Relaxed structures: amorphous Ge25Te41.2Se33.8

A learned potential made each cell by melting and quenching, and set its density. DFT then relaxed only the atoms.

A cell of the glass (Ge20Se27Te33), relaxed in r2SCAN-D3:
80
Lattice="13.9669 0 0 0 13.9669 0 0 0 13.9669" pbc="T T T"
Te 5.363 8.867 0.011
Se 9.301 4.042 0.196
Ge 11.206 2.958 0.94
Te 7.537 10.212 1.023
Se 5.21 4.721 1.22
Se 13.052 4.417 1.272
Se 8.869 8.087 1.634
Se 12.63 12.52 1.553
Ge 11.195 8.561 1.667
Ge 10.459 13.409 1.843
Se 6.828 0.93 2.088
Se 1.728 5.904 2.411
Te 4.95 13.069 2.382
Te 4.466 8.689 2.612
Se 1.999 12.099 2.691
Ge 4.067 6.13 2.794
Ge 11.708 10.712 2.794
Te 10.781 1.695 3.231
Se 9.558 11.693 3.205
Te 12.013 6.732 3.328
Te 1.256 9.772 3.519
Ge 13.69 1.824 3.654
Te 8.097 5.076 4.011
Te 3.532 1.57 4.187
Ge 2.019 13.443 4.73
Se 13.028 10.442 4.754
Te 5.525 11.76 4.762
Se 4.609 5.345 4.91
Se 13.44 3.897 5.023
Te 7.711 2.678 5.297
Se 13.818 0.063 5.414
Te 10.922 8.047 5.495
Te 8.139 12.991 6.111
Te 2.295 5.893 6.284
Te 9.149 6.101 6.372
Te 3.094 11.97 6.594
Te 10.545 0.268 6.874
Te 3.397 2.372 6.908
Ge 13.087 3.759 7.346
Te 6.154 3.182 7.465
Ge 4.827 0.165 7.684
Te 3.687 7.768 7.806
Se 9.198 9.866 8.116
Te 13.912 6.069 8.24
Se 10.965 3.378 8.295
Te 0.691 12.429 8.44
Ge 7.962 11.843 8.486
Te 0.524 2.042 8.707
Te 11.659 13.02 8.995
Te 5.591 11.101 9.222
Se 4.052 0.706 9.981
Se 12.517 8.701 9.986
Ge 1.219 4.434 10.072
Te 10.653 6.796 10.113
Te 8.256 13.899 10.141
Ge 12.026 2.102 10.172
Ge 8.957 8.746 10.226
Te 1.879 10.664 10.187
Se 8.378 4.796 10.4
Te 3.138 7.364 10.427
Se 6.753 8.099 10.683
Ge 5.79 13.249 10.711
Te 4.82 5.132 11.181
Se 13.072 4.439 11.426
Ge 9.366 3.034 11.855
Ge 11.821 9.754 11.95
Se 9.53 10.27 11.959
Se 12.636 12.002 11.966
Se 7.007 2.144 12.18
Ge 7.254 6.15 12.174
Te 1.129 11.898 12.531
Se 5.651 12.736 13.072
Te 2.352 2.411 13.271
Ge 13.871 3.242 13.333
Se 12.365 1.4 13.48
Ge 3.558 4.729 13.474
Se 9.532 13.591 13.617
Se 12.51 8.257 13.668
Ge 7.264 0.41 13.782
Te 1.863 6.642 13.942

A cell of the glass (Ge20Se27Te33), relaxed in r2SCAN-D3:
80
Lattice="13.9669 0 0 0 13.9669 0 0 0 13.9669" pbc="T T T"
Ge 6.461 8.881 0.047
Te 13.247 1.865 0.376
Ge 7.485 1.189 0.53
Ge 3.231 2.872 0.516
Se 4.348 8.21 1.021
Te 3.206 12.083 1.043
Te 5.759 3.06 1.223
Ge 13.494 5.164 1.25
Te 2.354 5.32 1.208
Te 13.9 7.906 1.187
Se 7.6 10.197 1.652
Te 13.633 11.776 1.669
Te 1.479 1.542 1.944
Se 9.967 7.189 1.955
Se 11.186 10.945 2.097
Te 9.933 3.271 2.487
Ge 11.79 8.67 2.504
Se 7.988 13.826 2.457
Te 3.825 9.982 2.75
Te 6.218 6.366 2.948
Ge 8.051 8.242 2.956
Te 10.329 0.62 3.077
Te 3.91 13.641 3.516
Se 13.404 4.839 3.781
Ge 1.75 5.102 3.828
Te 7.671 4.923 4.824
Te 13.9 0.082 4.859
Se 2.932 3.335 4.885
Te 2.456 7.357 4.914
Te 5.836 12.292 4.928
Te 12.387 8.257 5.006
Se 8.147 8.955 5.226
Te 1.648 11.987 5.392
Te 6.686 0.777 5.914
Te 11.347 10.545 6.098
Ge 7.067 7.023 6.177
Ge 4.533 7.04 6.448
Te 9.058 13.687 6.677
Ge 13.678 11.26 7.024
Ge 2.354 3.876 7.149
Se 12.023 2.306 7.218
Ge 13.928 0.89 7.307
Se 4.315 9.315 7.256
Se 0.626 5.479 7.362
Se 8.425 3.225 7.783
Se 11.27 5.993 7.75
Se 0.195 9.175 8.136
Te 4.457 5.076 8.222
Se 1.983 1.807 8.262
Ge 12.79 4.253 8.3
Se 7.892 7.2 8.452
Ge 9.255 5.261 8.683
Ge 2.438 9.458 8.684
Se 13.408 13.001 8.701
Ge 8.484 13.14 9.161
Se 6.109 13.037 9.377
Te 9.519 10.807 9.456
Se 2.854 11.544 9.712
Ge 8.344 2.597 10.097
Ge 5.293 7.567 10.176
Se 9.614 0.695 10.642
Se 13.043 3.659 10.593
Se 2.746 7.965 10.569
Se 6.168 2.67 11.033
Se 9.348 4.592 10.96
Ge 5.685 0.368 11.312
Te 13.76 5.843 11.604
Ge 3.402 10.133 11.569
Te 6.024 10.101 11.704
Te 3.096 0.349 11.831
Se 2.807 2.84 12.118
Te 11.282 7.042 12.084
Te 9.723 10.693 12.218
Te 5.261 5.95 12.312
Te 12.224 9.667 12.308
Se 6.861 13.342 13.131
Te 7.719 6.759 13.199
Se 1.946 10.399 13.293
Te 13.278 13.161 13.341
Te 9.621 2.602 13.803

A cell of the glass (Ge20Se27Te33), relaxed in r2SCAN-D3:
80
Lattice="13.9669 0 0 0 13.9669 0 0 0 13.9669" pbc="T T T"
Te 13.784 2.213 0.074
Te 2.676 7.688 0.212
Se 1.369 4.244 0.332
Te 4.899 10.862 0.295
Ge 5.607 13.4 0.406
Ge 11.517 3.402 0.706
Te 1.507 12.592 0.683
Te 8.511 7.166 1.257
Te 9.305 12.411 1.558
Se 12.88 9.031 1.71
Se 12.133 5.453 1.787
Te 6.19 5.819 1.951
Te 13.494 12.897 2.544
Se 10.645 2.354 2.734
Ge 1.537 4.452 2.709
Ge 2.735 7.999 2.773
Se 7.346 10.806 2.872
Te 5.659 13.74 3.035
Te 3.315 1.11 3.265
Se 2.374 10.301 3.396
Ge 13.92 10.447 3.37
Ge 12.173 3.941 3.595
Te 5.147 7.724 3.708
Se 0.275 2.762 3.789
Te 3.852 3.802 3.882
Te 0.994 6.606 4.095
Te 9.421 7.729 4.475
Se 8.396 4.139 4.895
Ge 8.327 10.103 4.874
Se 9.719 11.943 5.534
Te 12.87 9.592 5.596
Se 12.01 5.095 5.663
Ge 3.816 10.101 5.664
Se 13.954 13.777 5.912
Se 10.562 1.443 6.138
Ge 2.182 4.108 6.199
Se 3.47 12.435 6.27
Ge 10.209 3.794 6.446
Te 6.674 5.087 6.487
Ge 8.062 7.314 6.671
Se 6.938 9.463 6.747
Se 2.974 1.887 7.023
Se 2.517 8.795 7.245
Ge 12.425 0.725 7.448
Ge 1.403 12.545 7.4
Ge 0.665 10.175 7.467
Se 3.738 5.522 7.679
Ge 9.429 12.482 7.851
Te 7.743 0.585 7.954
Se 13.267 2.528 8.685
Se 9.688 4.355 8.69
Te 9.673 6.947 8.748
Se 13.924 5.871 8.82
Se 11.616 12.895 8.8
Ge 1.59 1.837 8.88
Te 5.586 13.504 9.215
Ge 2.236 5.328 9.437
Se 13.457 9.718 9.522
Te 8.912 10.413 9.456
Se 1.525 13.51 9.602
Ge 0.272 7.626 10.353
Te 6.136 9.684 10.363
Te 6.74 3.201 10.631
Se 2.302 3.263 10.671
Se 2.593 7.252 10.822
Ge 6.035 0.832 11.462
Te 10.393 1.235 11.657
Te 4.136 10.998 11.659
Te 10.388 11.475 11.664
Te 5.928 6.934 11.866
Te 8.635 7.148 12.321
Se 12.965 7.405 12.361
Te 0.509 11.162 12.527
Te 5.481 4.326 12.833
Te 9.612 3.548 12.919
Te 3.954 1.001 13.068
Se 7.547 13.864 13.063
Te 9.069 10.181 13.738
Ge 0.328 8.839 13.771
Te 11.418 13.734 13.776

A cell of the glass (Ge20Se27Te33), relaxed in r2SCAN-D3:
80
Lattice="13.9669 0 0 0 13.9669 0 0 0 13.9669" pbc="T T T"
Te 10.214 4.83 0.335
Ge 5.031 13.87 0.253
Se 6.112 2.033 0.497
Te 13.839 3.501 0.537
Te 2.779 7.91 0.472
Se 5.921 8.626 0.663
Se 6.63 12.2 0.74
Te 0.086 7.548 1.131
Te 2.587 10.684 1.083
Se 9.122 0.878 1.266
Se 5.505 5.315 1.344
Te 9.608 9.053 1.526
Te 11.419 13.753 1.542
Ge 5.115 10.616 1.647
Te 3.142 13.898 2.028
Ge 12.71 1.899 2.265
Te 3.406 4.11 2.739
Ge 5.506 7.276 2.656
Ge 5.331 2.367 2.773
Te 9.426 11.126 3.277
Ge 9.232 1.834 3.455
Te 0.314 6.167 3.483
Se 11.186 3.211 3.616
Se 13.501 10.223 3.619
Se 0.247 0.696 3.663
Se 4.994 0.205 3.769
Se 7.411 3.533 3.794
Se 7.681 7.248 3.868
Ge 3.726 8.614 4.017
Se 5.299 10.567 3.975
Te 1.635 2.669 4.592
Ge 11.475 10.52 4.805
Ge 13.566 8.224 4.962
Te 8.621 0.023 5.231
Ge 6.798 7.838 5.959
Te 11.177 8.22 5.972
Te 2.078 13.043 6.132
Se 4.504 7.796 6.215
Ge 6.955 3.382 6.28
Se 4.566 3.003 6.409
Se 11.918 12.279 6.395
Se 0.599 5.062 6.614
Te 8.048 10.042 6.741
Te 13.014 3.039 6.863
Se 1.042 9.341 6.853
Ge 0.135 11.673 7.151
Te 8.832 1.826 7.294
Te 7.648 5.729 7.543
Te 3.77 11.584 7.796
Te 5.642 13.599 8.153
Ge 4.4 2.055 8.619
Se 3.41 5.541 8.667
Te 13.532 5.991 9.123
Ge 0.442 8.422 9.112
Ge 5.64 5.302 9.343
Ge 8.414 10.061 9.326
Te 12.773 2.543 9.519
Se 0.064 11.958 9.51
Se 2.314 2.028 9.581
Te 9.957 12.181 9.629
Te 12.428 9.986 9.726
Se 9.559 7.985 9.767
Se 6.179 3.03 9.907
Te 10.284 3.826 10.006
Te 2.402 8.953 10.728
Te 6.187 10.322 10.698
Ge 5.913 12.913 10.745
Ge 3.272 6.514 10.858
Se 5.669 6.582 11.315
Se 7.555 0.367 11.632
Te 12.797 6.487 11.883
Ge 3.074 2.85 12.042
Ge 10.52 7.732 11.978
Te 3.713 13.351 12.027
Se 2.033 5.151 12.316
Te 9.232 12.354 12.253
Te 9.733 2.81 12.457
Se 1.111 1.683 13.18
Se 8.798 6.657 13.298
Te 11.161 9.969 13.271

A cell of the glass (Ge20Se27Te33), relaxed in r2SCAN-D3:
80
Lattice="13.9669 0 0 0 13.9669 0 0 0 13.9669" pbc="T T T"
Te 5.501 1.148 0.553
Te 0.816 0.607 0.744
Te 0.581 8.557 0.958
Se 6.723 10.524 0.979
Te 7.736 2.772 1.238
Se 4.47 7.702 1.159
Te 6.537 5.22 1.282
Te 11.733 5.565 1.608
Se 10.268 11.426 1.866
Ge 4.602 9.99 2.006
Ge 2.377 11.422 2.27
Te 0.135 4.774 2.673
Ge 8.042 11.225 2.77
Te 11.643 9.59 2.913
Se 7.421 13.46 3.25
Se 10.745 1.145 3.442
Te 1.062 7.326 3.368
Se 3.577 13.137 3.545
Te 9.946 5.02 3.624
Se 13.777 12.894 3.872
Te 5.266 8.829 4.345
Se 5.183 2.051 4.373
Ge 9.205 13.849 4.734
Ge 12.418 11.176 4.819
Te 7.83 9.815 4.949
Se 1.213 2.312 5.054
Te 11.396 2.754 5.29
Te 2.582 9.71 5.495
Se 3.269 5.201 5.651
Se 10.183 11.816 5.731
Ge 3.374 12.221 5.677
Ge 0.394 0.194 5.834
Ge 3.429 2.802 5.778
Te 10.538 6.661 5.947
Te 7.775 6.381 6.229
Se 13.798 9.892 6.269
Ge 5.793 0.873 6.372
Te 8.31 1.354 6.717
Te 13.452 5.309 6.698
Se 5.509 12.507 6.713
Te 12.172 0.666 7.116
Se 1.895 13.141 7.307
Se 1.997 5.421 7.577
Se 4.385 2.152 7.855
Se 10.684 3.335 8.735
Se 4.298 7.606 8.726
Te 7.159 5.26 8.768
Se 7.454 9.685 8.803
Te 11.999 10.773 8.871
Ge 12.882 6.455 8.965
Te 10.521 7.555 9.029
Te 0.243 8.801 9.312
Se 0.187 1.556 9.412
Te 9.502 13.178 9.715
Ge 9.623 5.197 9.825
Ge 6.394 7.762 9.801
Ge 12.47 2.973 10.28
Ge 2.641 7.735 10.477
Te 7.328 1.934 10.586
Ge 8.058 11.103 10.682
Se 13.342 5.114 10.924
Te 2.247 2.182 10.95
Te 5.489 3.845 11.388
Ge 11.651 10.577 11.443
Te 5.829 12.094 11.526
Se 3.128 9.611 11.921
Te 13.273 8.615 11.985
Ge 10.69 13.855 11.974
Se 2.795 5.993 12.178
Se 6.308 7.82 12.155
Se 11.427 2.138 12.274
Te 9.501 5.178 12.403
Te 9.409 9.685 12.358
Ge 6.94 0.242 12.573
Se 12.518 12.483 12.576
Ge 6.967 5.577 12.722
Te 1.47 2.949 13.431
Ge 2.752 7.936 13.566
Se 9.024 13.687 13.67
Te 2.885 12.895 13.948

A cell of the glass (Ge20Se27Te33), relaxed in r2SCAN-D3:
80
Lattice="13.9669 0 0 0 13.9669 0 0 0 13.9669" pbc="T T T"
Se 1.435 1.341 0.529
Ge 5.13 4.149 0.562
Ge 1.25 3.707 0.827
Se 9.233 0.992 0.864
Te 9.11 4.819 1.005
Te 8.356 10.968 0.966
Se 13.345 7.571 1.104
Ge 7.458 13.385 1.21
Se 4.306 10.955 1.379
Ge 11.389 8.867 1.545
Ge 3.361 8.727 1.652
Se 3.114 4.813 1.788
Se 6.12 2.554 2.033
Te 13.047 3.979 2.275
Se 12.018 10.95 2.567
Se 4.923 7.582 2.916
Se 1.443 9.568 2.856
Te 9.502 7.727 3.034
Ge 6.159 9.81 3.14
Ge 9.781 11.422 3.195
Te 7.821 3.963 3.298
Te 13.797 6.39 3.324
Ge 2.963 11.317 3.41
Se 6.259 13.242 3.374
Te 2.106 13.752 3.719
Se 9.898 13.648 4.142
Te 8.996 9.702 4.959
Ge 7.739 13.712 5.201
Te 4.623 10.77 5.306
Se 0.977 3.117 5.482
Te 3.175 4.314 5.543
Se 6.838 1.828 5.937
Se 7.176 6.883 6.087
Te 3.403 13.9 6.151
Se 9.952 4.158 6.349
Te 3.432 8.187 6.334
Te 12.597 11.803 6.53
Te 0.89 10.149 6.654
Te 12.582 6.561 6.886
Se 7.395 12.184 7.065
Ge 1.649 1.523 7.152
Ge 8.449 2.699 7.462
Ge 8.742 5.843 7.566
Te 5.81 8.447 7.726
Te 2.866 5.822 7.911
Se 13.797 0.556 8.392
Se 9.753 0.975 8.423
Te 10.555 7.603 8.352
Te 0.15 5.11 8.698
Te 11.421 10.979 8.805
Se 2.81 2.533 8.991
Se 4.123 11.026 9.042
Ge 7.907 13.548 9.004
Ge 1.816 10.423 9.087
Te 7.348 4.285 9.176
Se 5.997 0.844 9.723
Se 1.781 8.267 10.145
Te 8.058 9.631 10.051
Ge 1.127 1.361 10.214
Te 11.686 3.765 10.302
Te 12.199 12.755 10.822
Ge 0.672 11.851 10.872
Te 8.598 12.183 11.099
Se 2.218 13.592 11.407
Ge 4.531 11.099 11.521
Ge 13.711 2.8 11.703
Te 12.613 7.862 11.821
Te 6.133 8.917 11.854
Te 10.748 5.764 11.954
Ge 6.341 1.337 12.076
Ge 2.653 9.44 12.079
Te 4.473 3.143 12.198
Te 8.956 1.501 12.348
Se 0.967 4.636 12.593
Se 0.614 10.51 12.839
Te 10.556 9.259 13.04
Se 2.994 7.586 13.589
Te 12.995 1.231 13.674
Se 5.64 13.651 13.675
Te 6.87 6.06 13.957
